Relaxed structures from a DFT study of a free-standing (110) film of 5 cation layers cut from polar orthorhombic (Pmn21) HfO2; indexed on a 3.4 × 5.1 × 3.8 Å cell, at +3% biaxial strain, bare

They can include metastable forms, forms that only their symmetry keeps from distorting, and reference structures, such as a clean host or a free molecule. Many lattices were held, and may come from another functional. Learned potentials proposed many of the starting structures, and made any amorphous part.

A bulk crystal (HfO2), relaxed in r2SCAN+rVV10 with the lattice of the film's plane held:
{"group": "P2_1", "cell": {"a": 3.37, "b": 3.901, "c": 5.191, "beta": 93.18}, "sites": [["Hf", "2a", 0.2559, 0.4721, 0.264], ["O", "2a", 0.2458, 0.9796, 0.4436], ["O", "2a", 0.2553, 0.1374, 0.9319]]}

A film (20 Hf and 40 O atoms), relaxed in r2SCAN+rVV10:
60
Lattice="7.4468 0 0 3.3601 6.6457 0 0 0 27.1" pbc="T T F"
O 8.966 4.106 6.991
O 5.791 3.115 7.212
O 7.465 0.089 7.444
O 3.811 0.764 7.363
Hf 5.679 1.258 7.903
Hf 7.26 4.207 8.072
Hf 3.038 4.756 8.094
Hf 1.951 0.968 8.175
O 5.592 5.571 8.564
O 7.783 2.311 8.686
O 3.061 2.738 8.906
O 8.775 5.683 8.886
O 5.504 1.725 9.846
O 3.459 5.112 10.077
O 7.078 4.215 10.25
O 1.733 0.884 10.255
Hf 5.396 5.4 10.706
Hf 3.602 2.106 10.8
Hf 7.415 2.115 10.758
Hf 8.987 5.388 10.915
O 3.933 0.002 11.291
O 1.861 3.317 11.347
O 4.845 3.535 11.638
O 6.811 0.321 11.683
O 7.19 2.805 12.701
O 5.137 6.043 12.663
O 3.32 1.926 12.991
O 8.728 5.265 13.069
Hf 1.64 3.13 13.509
Hf 7.003 6.481 13.483
Hf 5.267 3.114 13.609
Hf 10.674 6.405 13.601
O 5.581 1.051 14.057
O 3.531 4.337 14.081
O 1.05 1.269 14.389
O 6.458 4.618 14.452
O 3.401 0.528 15.406
O 8.865 3.709 15.477
O 4.976 2.945 15.819
O 10.412 6.278 15.75
Hf 5.34 0.861 16.185
Hf 3.256 4.183 16.305
Hf 1.532 0.782 16.353
Hf 6.947 4.072 16.389
O 7.249 2.028 16.845
O 5.189 5.307 16.854
O 8.077 5.674 17.021
O 2.74 2.308 17.262
O 5.175 1.184 18.22
O 2.933 4.946 18.193
O 1.183 0.544 18.42
O 6.709 3.969 18.534
Hf 5.016 5.142 18.932
Hf 7.174 1.866 19.028
Hf 8.589 5.884 19.005
Hf 3.074 1.948 19.205
O 4.356 3.394 19.746
O 6.671 6.471 19.661
O 1.364 2.686 19.89
O 6.497 0.295 20.109

A film (20 Hf and 40 O atoms), relaxed in r2SCAN+rVV10:
60
Lattice="7.4468 0 0 3.3601 6.6457 0 0 0 26.9" pbc="T T F"
O 8.979 4.107 7.011
O 5.804 3.118 7.225
O 3.82 0.767 7.373
O 7.477 0.092 7.461
Hf 5.688 1.26 7.916
Hf 7.272 4.209 8.09
Hf 3.049 4.76 8.113
Hf 1.962 0.969 8.19
O 5.605 5.574 8.585
O 7.795 2.314 8.701
O 3.074 2.739 8.924
O 8.784 5.686 8.901
O 5.516 1.725 9.858
O 3.468 5.118 10.096
O 1.74 0.887 10.27
O 7.092 4.217 10.272
Hf 5.406 5.404 10.728
Hf 3.613 2.108 10.814
Hf 7.425 2.113 10.77
Hf 8.997 5.392 10.932
O 3.943 0.009 11.304
O 1.874 3.316 11.365
O 4.86 3.534 11.645
O 6.814 0.326 11.703
O 7.206 2.782 12.725
O 5.146 6.066 12.675
O 3.341 1.93 13.024
O 8.728 5.266 13.074
Hf 1.649 3.136 13.52
Hf 7.02 6.483 13.503
Hf 5.277 3.094 13.616
Hf 10.679 6.426 13.625
O 5.59 1.044 14.094
O 3.536 4.351 14.067
O 1.091 1.267 14.431
O 6.458 4.618 14.443
O 3.446 0.448 15.46
O 8.848 3.759 15.472
O 4.995 2.959 15.784
O 10.405 6.276 15.778
Hf 5.328 0.854 16.263
Hf 3.285 4.176 16.265
Hf 1.542 0.768 16.385
Hf 6.94 4.094 16.376
O 7.252 2.016 16.854
O 5.211 5.346 16.861
O 2.726 2.299 17.192
O 8.127 5.628 17.188
O 5.075 1.53 18.159
O 3.032 4.849 18.156
O 1.215 0.617 18.518
O 6.618 3.94 18.513
Hf 7.057 1.834 18.962
Hf 5.015 5.157 18.966
Hf 3.206 1.947 19.118
Hf 8.606 5.269 19.114
O 8.775 3.09 19.598
O 6.732 6.411 19.6
O 6.365 0.118 19.885
O 4.322 3.443 19.889

A film (20 Hf and 40 O atoms), relaxed in r2SCAN+rVV10:
60
Lattice="7.4468 0 0 3.3601 6.6457 0 0 0 27.1" pbc="T T F"
O 3.882 6.314 7.017
O 3.833 0.238 7.134
O 5.251 3.4 7.293
O 9.165 4.124 7.328
Hf 3.635 4.542 7.851
Hf 7.505 5.033 7.985
Hf 1.767 0.837 8.092
Hf 5.259 1.556 8.105
O 7.43 1.859 8.504
O 3.326 2.231 8.738
O 5.61 5.622 8.719
O 8.739 6.211 9.004
O 3.47 4.927 9.851
O 5.445 1.987 10.071
O 7.225 4.287 10.083
O 1.678 0.903 10.244
Hf 7.434 2.134 10.625
Hf 5.373 5.385 10.754
Hf 9.044 5.37 10.843
Hf 3.544 2.066 10.858
O 1.865 3.296 11.275
O 7.28 6.639 11.314
O 6.891 0.244 11.583
O 4.727 3.676 11.72
O 7.153 2.803 12.599
O 5.154 6.107 12.694
O 3.297 1.937 13.003
O 8.76 5.252 12.999
Hf 1.591 3.136 13.476
Hf 7.039 6.476 13.469
Hf 5.265 3.125 13.6
Hf 10.676 6.411 13.559
O 5.568 1.037 14.008
O 3.542 4.362 14.095
O 0.994 1.315 14.376
O 6.501 4.602 14.414
O 3.392 0.532 15.386
O 8.864 3.723 15.443
O 10.407 6.296 15.727
O 4.986 2.947 15.792
Hf 5.342 0.867 16.163
Hf 1.524 0.793 16.323
Hf 3.255 4.194 16.273
Hf 6.951 4.078 16.371
O 7.249 2.041 16.83
O 5.188 5.312 16.822
O 8.078 5.681 16.996
O 2.737 2.322 17.231
O 5.174 1.19 18.192
O 2.932 4.964 18.168
O 1.186 0.555 18.39
O 6.712 3.981 18.513
Hf 5.014 5.153 18.902
Hf 7.175 1.876 19.006
Hf 8.591 5.89 18.981
Hf 3.074 1.955 19.173
O 6.67 6.48 19.635
O 4.357 3.402 19.712
O 1.366 2.693 19.866
O 6.497 0.306 20.083

A film (20 Hf and 40 O atoms), relaxed in r2SCAN+rVV10:
60
Lattice="7.4468 0 0 3.3601 6.6457 0 0 0 27.1" pbc="T T F"
O 9.036 4.271 6.992
O 3.61 0.619 7.078
O 5.864 3.118 7.229
O 7.348 0.355 7.495
Hf 5.24 1.395 7.951
Hf 7.293 4.283 8.046
Hf 3.039 5.106 8.035
Hf 1.912 0.998 8.137
O 5.416 5.57 8.512
O 3.398 2.382 8.82
O 8.058 2.568 8.764
O 8.701 5.882 8.882
O 5.6 1.791 9.914
O 3.378 5.009 10.017
O 1.699 0.865 10.239
O 7.05 4.318 10.255
Hf 7.455 2.136 10.725
Hf 5.322 5.415 10.702
Hf 3.63 2.102 10.833
Hf 8.953 5.4 10.912
O 3.952 0.071 11.31
O 1.874 3.304 11.333
O 6.851 0.27 11.665
O 4.813 3.58 11.655
O 5.145 6.1 12.646
O 7.193 2.756 12.69
O 8.698 5.26 13.025
O 3.338 1.946 13.058
Hf 1.627 3.14 13.498
Hf 7.009 6.482 13.496
Hf 5.272 3.084 13.601
Hf 10.671 6.453 13.604
O 3.527 4.376 14.038
O 5.59 1.031 14.099
O 1.087 1.273 14.435
O 6.423 4.619 14.401
O 8.803 3.844 15.412
O 3.464 0.396 15.469
O 5.002 2.964 15.753
O 10.387 6.27 15.817
Hf 3.297 4.19 16.185
Hf 5.301 0.864 16.3
Hf 6.932 4.114 16.347
Hf 1.547 0.75 16.395
O 7.234 1.987 16.846
O 5.207 5.36 16.851
O 2.676 2.353 17.021
O 8.144 5.638 17.256
O 4.979 1.63 18.192
O 3.133 4.509 18.217
O 6.587 3.872 18.417
O 1.308 0.653 18.535
Hf 7.058 1.826 18.926
Hf 3.187 2.563 19.004
Hf 5.132 5.193 19.029
Hf 8.479 5.276 19.2
O 6.402 0.075 19.74
O 8.715 3.154 19.657
O 6.77 6.013 19.888
O 4.453 3.622 20.108

A film (20 Hf and 40 O atoms), relaxed in r2SCAN+rVV10:
60
Lattice="7.4468 0 0 3.3601 6.6457 0 0 0 27.1" pbc="T T F"
O 9.034 4.271 6.992
O 3.61 0.614 7.081
O 5.863 3.117 7.231
O 7.346 0.354 7.497
Hf 5.239 1.394 7.954
Hf 7.291 4.282 8.047
Hf 3.037 5.105 8.034
Hf 1.911 0.996 8.138
O 5.413 5.568 8.51
O 3.396 2.379 8.82
O 8.057 2.566 8.765
O 8.702 5.88 8.886
O 5.597 1.795 9.917
O 3.378 5 10.015
O 1.701 0.863 10.24
O 7.046 4.318 10.255
Hf 7.456 2.135 10.726
Hf 5.317 5.412 10.699
Hf 3.627 2.104 10.836
Hf 8.953 5.395 10.914
O 3.954 0.07 11.314
O 1.869 3.304 11.33
O 6.856 0.264 11.657
O 4.811 3.58 11.661
O 5.146 6.09 12.647
O 7.192 2.76 12.692
O 8.701 5.255 13.035
O 3.325 1.95 13.051
Hf 1.621 3.137 13.511
Hf 7.004 6.484 13.486
Hf 5.274 3.089 13.603
Hf 10.669 6.452 13.601
O 5.58 1.036 14.06
O 3.538 4.379 14.057
O 1.074 1.262 14.438
O 6.434 4.619 14.422
O 3.444 0.454 15.439
O 8.834 3.769 15.444
O 5.009 2.95 15.771
O 10.33 6.275 15.787
Hf 3.311 4.221 16.188
Hf 5.298 0.835 16.261
Hf 1.579 0.819 16.406
Hf 6.897 4.088 16.37
O 7.27 1.997 16.852
O 5.136 5.433 16.853
O 2.817 2.37 17.085
O 8.044 5.588 17.18
O 2.994 4.66 18.216
O 5.152 1.17 18.278
O 6.244 3.741 18.334
O 1.396 0.808 18.589
Hf 7.055 1.872 18.958
Hf 2.881 2.719 19.066
Hf 5.058 5.196 19.055
Hf 8.562 5.728 19.145
O 8.537 3.377 19.603
O 6.742 5.949 19.868
O 6.63 0.185 20.019
O 4.281 3.635 20.108
